Relaxed structures: amorphous SiO2/HfO2 with an oxide layer of 75% Cs and 25% Dy

Each slab has the added oxide between SiO2 below and HfO2 above. Learned potentials melted, quenched and relaxed it. DFT then relaxed only its middle, for up to 12 steps.

A slab (Cs6Dy2Hf24O102Si24), relaxed in r2SCAN:
158
Lattice="10.5 0 0 0 10.5 0 0 0 30" pbc="T T F"
O 7.487 4.775 5.096
O 4.785 4.361 5.205
O 6.222 2.207 5.368
O 9.976 4.324 5.529
O 2.153 3.563 5.565
O 9.567 6.902 5.561
Si 6.265 3.812 5.654
O 1.538 8.068 5.781
O 0.274 1.742 5.855
Si 8.825 5.439 5.859
O 9.984 9.557 5.95
O 6.051 10.086 5.928
O 8.296 1.01 6.021
Si 0.625 3.317 6.099
Si 3.409 4.463 6.088
O 2.889 5.972 6.109
O 4.306 8.141 6.185
Si 10.488 8.053 6.299
Si 9.77 0.587 6.442
Si 6.728 1.001 6.352
Si 2.859 7.511 6.549
Si 5.507 8.925 6.931
O 6.395 3.799 7.274
O 8.242 5.737 7.345
O 6.797 7.999 7.369
O 3.838 4.085 7.622
O 0.604 3.731 7.653
O 9.853 0.628 8.049
O 6.477 1.127 7.98
O 0.049 7.833 7.95
O 2.609 7.785 8.133
Si 7.15 6.618 8.162
O 4.895 9.647 8.249
Si 5.287 4.387 8.284
O 5.663 5.964 8.35
O 1.538 10.021 8.716
Si 1.294 8.414 8.824
Si 5.856 0.124 9.117
Si 0.831 3.621 9.25
Si 0.404 0.553 9.265
O 0.889 2.041 9.527
O 7.848 7.142 9.49
O 5.496 3.768 9.758
O 6.973 9.701 9.881
O 2.225 4.054 10.007
O 10.234 4.511 10.062
O 4.958 0.882 10.189
O 0.942 8.07 10.366
Si 7.551 8.337 10.543
O 10.432 10.479 10.686
O 7.973 3.662 10.753
Si 6.398 3.721 11.117
Si 9.184 4.574 11.301
O 8.902 8.631 11.349
Si 10.488 8.997 11.4
Si 2.411 3.438 11.508
O 6.508 7.673 11.607
Si 4.848 1.431 11.728
O 3.774 2.674 11.684
O 8.542 5.98 11.769
O 6.192 2.352 11.961
O 6.093 5.068 11.982
O 1.246 2.446 12.145
Cs 3.403 7.459 12.243
Si 7.065 6.328 12.454
O 2.049 4.615 12.635
O 9.848 4.101 12.717
O 4.573 0.329 12.803
O 0.572 8.872 12.846
Si 0.81 3.616 13.251
O 7.121 6.662 13.971
Cs 2.04 0.351 14.116
Cs 6.804 9.617 14.154
Cs 9.915 6.812 14.71
O 0.87 3.288 14.774
Cs 9.103 2.341 16.243
O 2.135 7.954 16.198
Cs 3.47 3.186 16.382
O 4.687 8.152 16.549
Si 3.378 7.295 17.039
O 7.247 9.939 17.321
O 0.58 0.345 17.438
O 3.788 5.791 17.377
O 3.54 0.406 17.452
Hf 2.095 9.669 17.469
O 7.4 6.748 17.553
Hf 6.246 8.372 17.738
O 2.894 7.765 18.589
O 8.954 4.502 19.101
O 5.516 1.921 19.184
O 9.144 1.923 19.158
O 5.38 9.72 19.24
Dy 7.368 0.569 19.308
O 2.111 2.045 19.254
O 5.531 4.63 19.267
Hf 7.33 5.72 19.254
O 2.132 4.879 19.413
O 9.323 9.834 19.363
O 2.046 9.994 19.447
Hf 0.301 0.819 19.527
Hf 3.859 0.862 19.496
Dy 0.142 5.832 19.541
Hf 3.909 5.89 19.556
O 5.816 7.204 19.57
O 8.629 7 20.098
O 0.569 7.564 20.67
Hf 9.006 3.243 20.809
Hf 5.616 3.258 20.831
Hf 2.089 3.357 20.836
Hf 2.159 8.658 20.939
Hf 5.415 8.653 20.926
Hf 9.27 8.675 20.902
O 3.729 7.389 21.038
O 7.33 2.126 21.055
O 0.32 2.229 21.054
O 3.83 2.208 21.092
O 7.311 9.577 21.206
O 0.244 4.713 21.312
O 3.887 4.72 21.301
O 7.312 4.713 21.26
O 3.872 10.01 21.304
O 0.412 10.019 21.38
O 2.09 3.55 22.989
O 5.593 3.547 22.988
O 9.088 3.549 22.987
O 2.095 8.8 22.994
O 5.588 8.798 22.987
O 9.089 8.798 22.99
O 2.09 0.827 23.186
O 5.588 0.826 23.186
O 9.09 0.825 23.184
O 2.091 6.078 23.184
O 5.591 6.075 23.182
O 9.091 6.077 23.184
Hf 0.34 4.965 23.471
Hf 3.84 4.963 23.47
Hf 7.339 4.963 23.471
Hf 0.34 10.214 23.474
Hf 3.839 10.213 23.475
Hf 7.338 10.213 23.472
Hf 2.09 2.3 24.574
Hf 5.59 2.301 24.575
Hf 9.089 2.301 24.572
Hf 2.092 7.549 24.576
Hf 5.591 7.55 24.572
Hf 9.091 7.55 24.575
O 0.337 3.597 24.945
O 3.841 3.595 24.946
O 7.34 3.597 24.948
O 0.339 8.846 24.95
O 7.337 8.846 24.947
O 0.339 1.155 24.999
O 3.838 1.154 25.001
O 7.34 1.155 24.997
O 0.341 6.404 24.998
O 3.842 6.402 24.997
O 7.341 6.404 24.996
O 3.843 8.845 24.952

A slab (Cs6Dy2Hf24O102Si24), relaxed in r2SCAN:
158
Lattice="10.5 0 0 0 10.5 0 0 0 30" pbc="T T F"
O 8.751 1.072 5.136
O 0.899 1.515 5.253
O 9.747 3.645 5.344
O 7.981 8.925 5.414
O 6.188 0.344 5.614
O 9.071 6.394 5.62
O 3.649 1.097 5.668
Si 9.928 2.061 5.724
Si 7.746 10.481 5.853
O 7.373 4.471 5.992
Si 8.949 4.845 6.125
Si 2.13 1.106 6.251
Si 8.864 7.868 6.295
O 10.311 8.581 6.374
Si 5.07 1.144 6.466
O 5.533 2.681 6.632
O 1.906 10.106 6.828
Si 6.373 3.944 7.143
O 9.815 1.931 7.353
O 2.064 2.247 7.385
O 8.029 0.079 7.459
O 5.334 5.141 7.484
Si 0.784 9.171 7.511
O 9.45 4.824 7.682
O 8.181 7.773 7.78
O 4.922 0.519 7.966
O 1.421 7.861 8.197
Si 9.256 0.728 8.292
O 7.304 3.575 8.437
O 10.433 10.126 8.523
O 3.167 4.187 8.633
Si 2.384 2.801 8.848
Si 4.35 5.271 8.752
O 3.718 6.763 8.832
Si 8.5 4.548 8.966
Si 2.153 7.033 9.366
Si 7.9 7.477 9.36
Si 4.439 0.638 9.504
O 7.799 5.892 9.457
O 3.211 1.677 9.627
O 8.781 1.325 9.697
O 1.106 3.129 9.745
O 1.136 5.789 9.651
O 3.995 9.621 9.78
O 5.32 4.79 9.948
O 6.453 7.876 10.037
O 9.429 4.221 10.252
Si 0.532 4.484 10.398
O 8.996 8.044 10.463
O 5.484 1.188 10.617
O 2.326 7.852 10.741
Si 3.416 8.985 11.146
Si 8.661 1.205 11.319
Si 4.941 4.786 11.493
O 3.332 4.943 11.513
Si 6.052 7.55 11.589
O 8.085 10.209 11.592
O 7.455 2.124 11.941
O 4.683 8.302 11.942
Si 8.627 8.743 11.918
O 0.836 4.613 12
O 2.833 10.111 12.047
O 9.996 1.522 12.09
Si 5.831 1.876 12.054
O 5.798 6.017 12.11
O 5.343 3.453 12.289
O 2.414 2.556 12.543
O 7.317 7.963 12.533
Si 2.338 4.155 12.574
Dy 1.295 0.638 12.952
O 9.769 8.831 13.046
O 5.267 1.2 13.377
Cs 8.799 4.213 13.551
O 2.873 4.582 14.032
O 1.583 8.624 14.28
Dy 3.89 2.604 14.509
Si 0.062 8.992 14.55
O 2.44 1.005 14.773
Cs 4.253 9.293 14.795
O 10.481 0.132 14.923
Cs 7.62 0.508 15.218
Cs 5.858 6.002 15.24
O 9.772 8.081 15.644
O 5.648 2.855 15.672
O 10.273 2.977 15.951
Cs 1.832 6.384 16.088
Hf 1.134 1.506 16.181
O 2.762 2.684 16.609
O 7.691 4.294 16.636
O 6.988 8.277 16.665
Hf 8.689 8.009 17.341
Hf 6.16 3.165 17.486
Hf 9.347 3.782 17.515
O 1.69 0.552 17.859
O 9.115 5.979 17.999
O 8.107 2.212 18.102
O 5.09 4.763 18.084
O 4.934 1.66 18.197
O 9.31 9.777 18.178
Hf 3.079 2.086 18.526
O 0.857 2.963 18.521
O 1.428 5.764 18.787
O 2.31 8.704 19.123
Cs 5.138 9.154 19.251
O 8.026 7.851 19.472
O 9.327 3.944 19.688
Hf 1.237 10.324 19.686
O 3.109 3.628 19.887
Hf 1.126 4.241 19.945
Hf 8.455 5.923 19.905
O 6.421 3.358 19.958
Hf 4.878 4.793 20.041
Hf 8.058 2.311 20.086
Hf 1.557 7.247 20.112
Hf 8.743 9.618 20.078
O 2.784 0.863 20.308
O 7.191 0.547 20.424
O 0.044 8.695 20.387
O 10.002 0.865 20.494
O 6.528 5.96 20.555
O 3.294 6.218 20.618
O 10.328 6.048 20.666
O 1.44 4.662 22.214
O 4.932 4.654 22.211
O 8.433 4.655 22.209
O 1.432 9.911 22.209
O 4.934 9.906 22.207
O 8.438 9.905 22.207
O 1.435 1.939 22.4
O 4.935 1.932 22.404
O 8.437 1.932 22.403
O 1.437 7.187 22.403
O 4.935 7.181 22.405
O 8.437 7.181 22.404
Hf 3.183 0.821 22.689
Hf 6.685 0.819 22.691
Hf 10.187 0.819 22.692
Hf 3.185 6.069 22.698
Hf 6.685 6.068 22.694
Hf 10.187 6.07 22.693
Hf 1.436 3.405 23.795
Hf 4.934 3.403 23.794
Hf 8.436 3.403 23.793
Hf 1.436 8.657 23.793
Hf 4.936 8.655 23.791
Hf 8.437 8.654 23.792
O 3.183 2.255 24.218
O 6.686 2.255 24.217
O 10.187 2.256 24.22
O 3.186 4.698 24.174
O 6.684 4.696 24.167
O 10.183 4.697 24.165
O 3.186 7.509 24.221
O 6.686 7.506 24.218
O 10.187 7.506 24.22
O 3.184 9.949 24.162
O 6.685 9.947 24.163
O 10.184 9.948 24.168

A slab (Cs6Dy2Hf24O102Si24), relaxed in r2SCAN:
158
Lattice="10.5 0 0 0 10.5 0 0 0 31" pbc="T T F"
O 8.5 3.417 5.25
O 6.526 1.433 5.769
Si 7.221 2.867 6.17
O 3.839 0.305 6.338
O 5.876 3.805 6.383
Si 9.366 3.855 6.64
Si 5.399 0.698 6.735
O 9.153 5.465 6.792
O 0.466 3.497 6.86
O 6.089 9.77 7.003
O 1.533 9.385 7.19
Si 2.679 0.043 7.486
O 8.234 2.994 7.522
O 3.312 3.668 7.483
O 7.688 7.738 7.58
O 1.906 1.447 7.718
Si 4.943 3.433 7.694
Si 1.785 3.06 7.785
O 5.182 1.82 7.925
Si 8.811 6.591 7.913
O 10.291 7.312 8.105
Si 6.584 8.789 8.17
Si 1.046 8.331 8.368
O 2.461 7.602 8.812
O 5.242 8.067 8.793
O 3.459 9.999 8.832
O 5.672 4.279 8.873
O 8.081 5.749 9.111
O 7.314 9.8 9.219
O 1.367 3.552 9.281
Si 3.756 8.474 9.364
O 0.505 9.265 9.582
Si 6.896 4.806 9.757
O 8.727 1.25 10.178
O 7.299 3.365 10.291
O 9.691 3.923 10.647
Si 7.984 10.363 10.576
Si 0.744 3.505 10.733
Si 8.608 2.702 10.871
O 3.895 8.264 10.968
O 6.296 5.574 11.058
Si 0.241 9.216 11.193
O 0.545 1.996 11.255
O 9.119 9.401 11.257
O 6.807 0.009 11.648
O 1.699 4.263 11.773
O 0.637 7.798 11.856
O 1.085 10.276 12.115
O 4.239 4.138 12.193
O 8.335 2.49 12.434
Si 5.49 5.144 12.412
Si 1.083 1.311 12.613
Si 4.223 8.082 12.567
O 2.564 2.001 12.833
Si 2.817 3.632 12.787
O 5.065 6.659 12.916
Cs 8.391 7.066 13.13
O 4.965 9.429 13.1
Si 6.361 10.356 13.225
O 6.506 4.244 13.383
Si 1.219 7.66 13.431
O 2.843 7.905 13.369
Si 7.233 2.743 13.585
O 6.168 1.502 13.654
O 0.905 6.084 13.74
O 0.14 1.625 13.901
O 7.339 9.626 14.197
O 2.62 4.188 14.277
O 0.479 8.6 14.436
O 8.248 2.795 14.868
Si 1.364 5.046 14.911
Si 9.886 2.538 15.072
O 0.079 4.009 15.058
O 1.755 5.771 16.245
Cs 2.224 10.085 16.24
Cs 9.105 9.28 16.319
O 10.019 1.752 16.455
Cs 9.504 5.735 17.59
Cs 6.004 1.976 17.718
Cs 5.95 6.8 17.676
Dy 2.321 5.925 18.364
O 1.427 8.04 18.36
Hf 9.7 1.689 18.495
O 4.216 5.037 18.461
O 1.061 4.077 18.556
O 8.482 3.353 18.662
O 8.434 0.209 18.823
O 0.664 0.31 18.805
Hf 1.31 9.27 19.863
O 6.71 5.413 20.15
O 3.076 10.45 20.215
O 6.194 0.156 20.312
O 3.265 7.915 20.252
O 6.408 8.133 20.261
O 9.797 8.427 20.328
O 10.02 2.433 20.397
O 2.86 2.68 20.367
O 6.431 2.837 20.423
Dy 4.617 4.167 20.421
Hf 7.972 9.485 20.428
Hf 1.135 3.817 20.463
Hf 8.128 4.046 20.635
O 10.08 5.262 20.68
O 2.398 5.362 20.709
Hf 4.679 9.391 20.821
O 1.044 0.158 21.765
Hf 2.881 1.356 21.847
Hf 6.488 6.667 21.817
Hf 9.762 6.922 21.848
O 8.271 0.303 21.859
Hf 6.318 1.528 21.91
Hf 3.061 6.817 21.907
O 4.74 5.642 21.99
Hf 10.004 1.338 22.068
O 8.152 5.588 22.184
O 4.606 0.265 22.275
O 1.16 7.67 22.256
O 8.1 8.131 22.29
O 4.64 2.75 22.37
O 1.141 2.764 22.403
O 8.169 2.811 22.357
O 4.713 8.113 22.406
O 2.906 1.639 24.033
O 6.402 1.643 24.036
O 9.908 1.647 24.031
O 2.907 6.891 24.024
O 6.407 6.895 24.028
O 9.907 6.897 24.032
O 2.906 4.165 24.22
O 6.408 4.17 24.223
O 9.906 4.174 24.229
O 2.908 9.418 24.226
O 6.409 9.422 24.221
O 9.908 9.423 24.218
Hf 1.154 3.055 24.515
Hf 4.657 3.05 24.514
Hf 8.158 3.057 24.517
Hf 1.157 8.305 24.51
Hf 4.659 8.305 24.51
Hf 8.158 8.306 24.511
Hf 2.908 0.388 25.617
Hf 6.408 0.388 25.616
Hf 9.909 0.39 25.613
Hf 2.908 5.639 25.608
Hf 6.408 5.641 25.611
Hf 9.908 5.644 25.617
O 1.153 1.682 25.989
O 4.653 1.683 25.993
O 8.159 1.682 25.987
O 1.159 4.493 26.04
O 4.657 4.492 26.034
O 8.155 4.494 26.045
O 1.159 6.934 25.983
O 4.657 6.933 25.982
O 8.157 6.936 25.985
O 1.156 9.74 26.039
O 4.66 9.742 26.038
O 8.158 9.74 26.039

A slab (Cs6Dy2Hf24O102Si24), relaxed in r2SCAN:
158
Lattice="10.5 0 0 0 10.5 0 0 0 30" pbc="T T F"
O 1.021 2.878 5.226
O 8.848 3.365 5.206
O 9.662 0.844 5.356
O 3.728 3.622 5.391
O 1.872 5.429 5.413
O 8.555 5.945 5.435
O 8.934 8.699 5.353
O 5.6 1.878 5.694
Si 10.038 2.383 5.746
O 6.349 4.383 5.688
Si 2.183 3.877 5.821
Si 7.954 4.515 5.952
O 3.03 7.819 6.04
Si 5.149 3.364 6.139
Si 8.817 10.15 6.088
Si 9.135 7.288 6.155
O 4.617 9.996 6.208
O 7.244 10.468 6.205
O 0.26 7.228 6.332
Si 1.817 6.752 6.368
Si 5.798 0.552 6.585
Si 4.233 8.568 6.875
O 5.679 7.827 7.07
O 10.024 2.492 7.374
O 2.139 3.711 7.442
O 8.223 7.359 7.514
O 8.171 4.303 7.567
O 9.385 9.998 7.589
O 4.959 3.397 7.767
O 2.187 6.271 7.879
O 5.723 0.973 8.167
Si 6.803 7.678 8.239
Si 9.48 3.697 8.316
O 0.044 4.913 8.418
O 3.749 8.803 8.389
O 1.15 9.013 8.387
Si 1.66 4.864 8.475
Si 10.202 9.527 8.87
Si 5.318 2.343 8.954
O 6.292 6.506 9.258
Si 2.47 9.021 9.338
O 7.041 8.959 9.283
O 10.302 0.316 9.842
O 9.341 3.144 9.818
O 9.478 8.351 9.762
O 6.553 2.919 9.869
O 4.114 2.147 10.017
O 2.188 4.64 9.959
O 2.648 10.418 10.148
Si 8.082 8.725 10.532
O 2.2 8.173 10.672
Si 6.109 6.554 10.871
Si 10.085 0.223 11.436
Si 9.575 3.173 11.41
Si 6.557 3.48 11.396
O 4.73 7.167 11.404
O 7.393 7.507 11.4
O 6.203 5.061 11.465
Si 3.912 2.073 11.643
Si 1.968 4.499 11.55
O 8.627 9.877 11.591
Si 2.491 9.78 11.703
O 0.325 4.191 11.8
O 9.936 1.717 12.018
O 8.083 3.472 12.021
O 2.805 3.215 12.059
O 5.41 2.616 12.207
O 0.864 10.05 12.167
O 3.419 0.67 12.29
O 2.462 5.865 12.268
Cs 10.343 7.158 12.531
Si 3.578 7.108 12.606
O 3.051 8.676 12.831
O 4.226 6.755 14.025
Cs 6.933 7.263 14.842
O 0.816 7.243 15.021
Cs 0.959 0.176 15.727
Cs 0.872 3.848 15.845
Dy 2.786 7.25 15.771
Cs 5.229 0.257 15.907
Cs 5.278 3.873 15.893
O 3.06 2.033 16.661
O 3.087 5.433 16.75
O 8.54 5.685 16.721
Dy 10.011 7.285 16.708
O 8.613 8.915 16.72
O 3.22 9.079 16.68
O 1.305 7.451 18.079
O 1.77 0.261 18.464
O 7.058 0.45 18.467
O 9.61 0.454 18.544
O 7.059 3.59 18.462
O 9.61 3.607 18.523
O 1.78 3.75 18.511
O 4.323 0.262 18.583
Hf 2.991 2.002 18.586
O 4.342 3.771 18.584
O 4.1 7.248 18.621
Hf 8.353 5.253 18.664
Hf 3.038 5.372 18.723
Hf 2.989 9.11 18.666
Hf 8.364 9.305 18.662
O 9.166 7.27 18.795
Hf 8.262 2.022 19.045
O 6.674 5.742 19.692
O 6.683 8.799 19.707
Hf 0.337 7.317 20.027
Hf 0.493 0.286 20.078
Hf 5.635 0.286 20.056
Hf 5.647 3.739 20.073
Hf 0.469 3.761 20.079
O 1.518 5.646 20.137
Hf 5.418 7.274 20.128
O 1.546 8.954 20.237
O 1.556 2.013 20.283
O 4.338 2.029 20.488
O 6.837 2.016 20.462
O 9.491 5.391 20.479
O 4.28 9.076 20.547
O 9.5 9.146 20.472
O 9.547 2.039 20.595
O 4.286 5.456 20.564
O 0.178 0.277 22.183
O 5.431 0.279 22.203
O 0.179 3.771 22.187
O 5.429 3.778 22.202
O 0.179 7.277 22.185
O 5.432 7.273 22.201
O 2.903 0.275 22.39
O 8.15 0.273 22.386
O 2.905 3.772 22.392
O 8.15 3.774 22.38
O 2.906 7.277 22.391
O 8.151 7.272 22.377
Hf 4.021 2.023 22.688
Hf 9.268 2.024 22.665
Hf 4.022 5.525 22.685
Hf 9.269 5.523 22.665
Hf 4.02 9.026 22.684
Hf 9.267 9.023 22.664
Hf 1.427 0.273 23.773
Hf 6.686 0.272 23.784
Hf 1.431 3.771 23.775
Hf 6.686 3.773 23.781
Hf 1.43 7.274 23.772
Hf 6.688 7.271 23.78
O 0.136 2.023 24.14
O 0.137 5.524 24.139
O 0.135 9.029 24.138
O 2.578 2.021 24.209
O 5.392 2.027 24.161
O 7.834 2.024 24.198
O 2.577 5.524 24.201
O 5.391 5.525 24.161
O 7.835 5.523 24.196
O 2.576 9.024 24.205
O 5.391 9.026 24.156
O 7.834 9.018 24.198

A slab (Cs6Dy2Hf24O102Si24), relaxed in r2SCAN:
158
Lattice="10.5 0 0 0 10.5 0 0 0 30" pbc="T T F"
O 0.058 4.29 5.035
O 0.013 8.662 5.027
O 9.067 2.102 5.144
O 8.322 10.027 5.106
O 1.52 6.485 5.278
O 8.272 7.332 5.301
O 6.614 1.457 5.425
O 2.605 4.09 5.4
O 2.578 8.879 5.367
O 8.034 4.657 5.497
Si 9.26 3.594 5.704
Si 9.034 8.709 5.677
Si 8.101 0.973 5.78
Si 1.323 4.971 5.775
Si 1.286 8.006 5.755
O 4.821 10.1 5.79
O 4.25 2.17 5.884
O 4.728 7.453 5.921
O 4.949 4.838 6.223
Si 3.943 8.838 6.217
Si 5.319 1.043 6.28
Si 3.852 3.66 6.312
Si 8.076 6.075 6.304
Si 5.199 6.271 6.927
O 6.773 6.34 7.188
O 9.481 3.463 7.321
O 9.126 8.83 7.301
O 8.233 0.871 7.403
O 1.112 4.947 7.403
O 9.29 6.03 7.386
O 1.049 8.034 7.368
O 3.565 8.89 7.796
O 5.707 0.946 7.87
O 3.523 3.583 7.873
Si 10.117 4.784 8.025
Si 10.39 8.672 8.304
O 4.507 6.543 8.374
Si 7.152 0.854 8.622
O 1.491 1.993 8.649
O 0.283 10.162 8.731
Si 3.852 7.9 8.993
Si 2.84 2.817 9.105
Si 0.642 0.956 9.592
O 7.365 2.14 9.581
O 10.231 4.746 9.631
O 10.034 7.784 9.592
O 7.274 10.04 9.617
O 2.467 7.865 9.79
O 3.768 1.681 9.852
O 4.917 8.511 10.034
O 9.833 1.596 10.253
O 2.612 3.892 10.27
O 1.635 0.452 10.784
Si 8.399 2.12 10.878
Si 3.065 1.084 11.203
Si 0.195 5.146 11.155
Cs 6.056 5.104 11.196
O 1.576 6.058 11.201
Si 9.883 7.821 11.206
Si 7.481 9.839 11.241
Si 2.135 7.544 11.341
O 8.687 8.811 11.594
Si 4.659 9.004 11.556
O 8.437 3.437 11.701
O 9.602 6.278 11.679
O 7.842 0.814 11.8
O 4.032 10.46 11.815
Si 2.508 3.835 11.945
O 0.803 8.357 11.859
O 6.204 9.161 12.043
O 0.808 3.954 12.079
O 3.519 7.951 12.156
O 2.796 2.223 12.304
O 3.534 4.717 12.701
Cs 10.15 1.793 13.877
Cs 5.657 1.997 14.3
Cs 1.429 9.059 15.435
O 3.461 0.424 16.116
O 1.218 2.729 16.103
O 6.609 10.339 16.154
O 8.713 2.292 16.435
O 4.574 3.161 16.721
O 9.821 10.283 16.746
Hf 2.881 2.078 17.001
Cs 2.786 5.974 17.001
Cs 7.465 6.738 16.989
Hf 8.062 0.547 17.236
Hf 10.337 2.559 17.544
Dy 4.971 10.151 17.525
O 4.894 8.07 18.003
O 10.47 4.371 18.255
O 1.42 1.316 18.416
O 6.812 4.258 18.404
O 1.273 8.269 18.459
O 4.042 1.311 18.599
Hf 5.178 3.148 18.641
O 6.588 1.393 18.66
O 2.974 3.699 18.704
O 8.134 9.44 18.845
Dy 10.396 9.916 18.879
O 9.274 1.379 18.955
O 3.404 9.543 19.937
O 4.929 4.682 20.044
O 8.754 6.166 20.02
O 6.44 6.869 20.02
Hf 4.734 7.98 19.953
Hf 2.684 0.998 20.073
Hf 10.1 4.678 20.155
O 3.176 6.638 20.152
Hf 7.742 1.586 20.314
O 8.576 3.436 20.315
Hf 6.995 4.922 20.288
Hf 1.612 7.976 20.366
Hf 7.974 8.187 20.451
Hf 2.988 4.439 20.553
O 9.993 8.509 20.634
O 6.053 9.328 20.731
O 1.186 10.35 20.808
O 1.099 3.328 20.922
O 6.33 2.909 21.039
O 3.611 2.471 21.05
O 0.961 5.999 21.077
O 7.332 0.538 22.016
O 9.791 1.062 22.208
O 2.214 8.5 22.288
O 9.641 4.358 22.395
O 7.316 5.322 22.421
O 3.899 4.536 22.537
O 7.488 8.153 22.477
O 4.804 7.911 22.618
Hf 0.407 2.705 22.783
Hf 5.391 3.018 22.803
Hf 0.692 9.86 22.818
Hf 5.833 9.756 22.886
O 4.696 1.096 22.958
Hf 0.299 5.967 23.04
O 10.341 7.936 23.154
O 1.72 1.256 23.31
Hf 5.97 6.44 23.565
Hf 8.39 0.941 23.728
O 7.024 2.436 23.85
O 1.335 4.162 23.789
Hf 8.179 4.249 23.945
Hf 3.179 8.076 24.021
O 1.882 6.49 24.247
Hf 8.563 8.22 24.187
O 5.901 4.512 24.252
O 9.711 9.992 24.339
Hf 3.306 0.847 24.391
O 9.487 2.63 24.371
Hf 3.189 4.749 24.352
O 9.262 5.909 24.431
O 7.213 9.898 24.394
O 4.497 9.657 24.512
O 1.984 9.639 24.551
O 4.267 6.462 24.785
O 3.636 2.797 24.866
O 7.029 7.198 24.958

A slab (Cs6Dy2Hf24O102Si24), relaxed in r2SCAN:
158
Lattice="10.5 0 0 0 10.5 0 0 0 30" pbc="T T F"
O 4.976 3.59 5.27
O 7.311 4.863 5.322
O 5.118 6.359 5.331
O 6.064 8.851 5.383
O 5.819 0.955 5.472
O 8.28 0.032 5.603
O 0.345 1.408 5.649
O 8.697 2.614 5.577
O 3.318 1.573 5.749
Si 5.746 4.946 5.787
Si 4.845 2.131 6.022
O 3.46 8.271 5.986
Si 6.719 10.214 6.007
Si 8.514 4.124 6.134
O 9.864 5.05 6.08
Si 5.002 7.804 6.06
Si 9.296 1.217 6.153
Si 1.825 1.175 6.327
O 1.703 10.051 6.332
O 1.164 7.209 6.538
Si 2.095 8.552 6.812
Si 0.31 5.913 7.112
O 5.679 4.941 7.419
O 5.481 2.404 7.532
O 1.847 2.175 7.615
O 7.958 3.794 7.631
O 6.62 9.999 7.645
O 5.318 7.782 7.66
O 9.252 0.925 7.782
O 1.253 4.799 7.844
Si 6.4 3.652 8.104
O 9.771 6.56 8.137
O 2.117 8.838 8.411
Si 1.799 3.466 8.593
Si 5.643 9.071 8.594
O 8.858 8.914 8.811
O 4.357 10.012 8.912
Si 9 0.037 9.111
O 3.254 3.835 9.225
Si 9.46 7.479 9.446
Si 2.846 9.839 9.46
O 5.956 3.712 9.641
O 2.425 0.88 9.805
O 10.438 0.259 9.863
O 0.878 2.91 9.866
O 6.373 8.622 9.926
O 7.868 0.721 10.031
Si 4.516 4.301 10.108
O 0.381 7.553 10.301
Si 0.98 1.349 10.407
O 4.633 5.912 10.427
O 8.434 6.677 10.401
O 2.451 9.177 10.86
Si 1.241 8.289 11.466
Si 6.212 8.813 11.523
Si 7.496 1.022 11.644
O 4.402 4.003 11.75
O 4.709 8.303 11.81
O 6.338 10.351 11.936
O 0.869 1.268 12.045
Si 5.067 5.527 12.005
Si 7.992 6.529 12.004
O 6.894 2.356 12.142
O 6.652 5.559 12.14
O 7.335 8.007 12.329
O 0.214 9.189 12.28
O 8.859 0.556 12.412
Cs 0.733 4.587 12.47
O 2.162 7.378 12.478
Cs 4.13 1.383 12.778
Si 10.338 0.159 12.855
O 9.117 6.093 12.986
Si 3.707 7.789 12.986
O 4.306 6.253 13.246
O 3.774 8.84 14.165
O 0.011 0.115 14.43
O 7.372 10.016 15.388
Dy 5.242 9.881 15.592
Cs 7.202 2.836 15.838
Cs 7.438 6.778 15.906
Cs 1.919 7.268 16.035
Hf 9.205 10.128 16.025
Cs 1.776 2.201 16.058
O 4.678 1.149 16.631
O 9.568 1.418 16.628
O 9.854 8.376 16.682
O 4.991 8.357 16.89
O 8.537 9.954 18.43
O 3.309 3.171 18.526
O 5.815 3.212 18.513
O 0.64 3.301 18.523
O 0.613 6.507 18.544
O 0.739 10.005 18.47
Hf 4.526 1.488 18.634
O 8.532 3.326 18.613
O 5.858 6.391 18.596
O 3.33 6.469 18.596
O 8.609 6.514 18.613
O 3.636 10.041 18.7
Dy 9.911 1.408 18.776
Hf 4.582 8.117 18.801
Hf 9.977 8.312 18.766
Hf 4.673 4.806 19.096
Hf 9.933 4.863 19.093
O 6.201 1.062 19.688
O 6.187 8.485 19.967
Hf 7.235 3.047 20.067
Hf 1.984 3.081 20.133
Hf 7.275 6.569 20.103
Hf 2.062 10.081 20.066
Hf 7.469 10.055 20.144
Hf 1.968 6.591 20.158
O 0.988 1.335 20.318
O 0.894 8.329 20.309
O 3.479 1.434 20.511
O 6.123 4.785 20.494
O 0.845 4.852 20.529
O 8.684 8.309 20.548
O 8.565 1.35 20.589
O 3.381 4.811 20.626
O 8.618 4.859 20.64
O 3.398 8.237 20.574
O 2.239 10.09 22.248
O 7.488 10.088 22.247
O 2.24 3.08 22.256
O 7.491 3.076 22.255
O 2.242 6.573 22.25
O 7.489 6.578 22.251
O 4.765 3.075 22.445
O 10.012 6.575 22.448
O 4.762 10.075 22.448
O 10.013 10.08 22.444
O 10.015 3.078 22.454
O 4.763 6.571 22.451
Hf 3.646 1.326 22.736
Hf 8.896 1.328 22.739
Hf 3.647 4.822 22.742
Hf 8.899 4.825 22.742
Hf 3.652 8.324 22.738
Hf 8.9 8.328 22.735
Hf 0.983 3.077 23.842
Hf 6.23 3.073 23.837
Hf 0.985 6.575 23.833
Hf 6.235 6.572 23.836
Hf 0.984 10.08 23.832
Hf 6.235 10.077 23.833
O 2.273 1.328 24.21
O 7.522 1.325 24.212
O 2.275 4.827 24.214
O 7.522 4.827 24.21
O 2.276 8.329 24.203
O 7.527 8.329 24.204
O 5.079 1.326 24.262
O 10.331 1.325 24.266
O 5.082 4.821 24.266
O 10.334 4.829 24.268
O 5.088 8.323 24.262
O 10.338 8.328 24.256
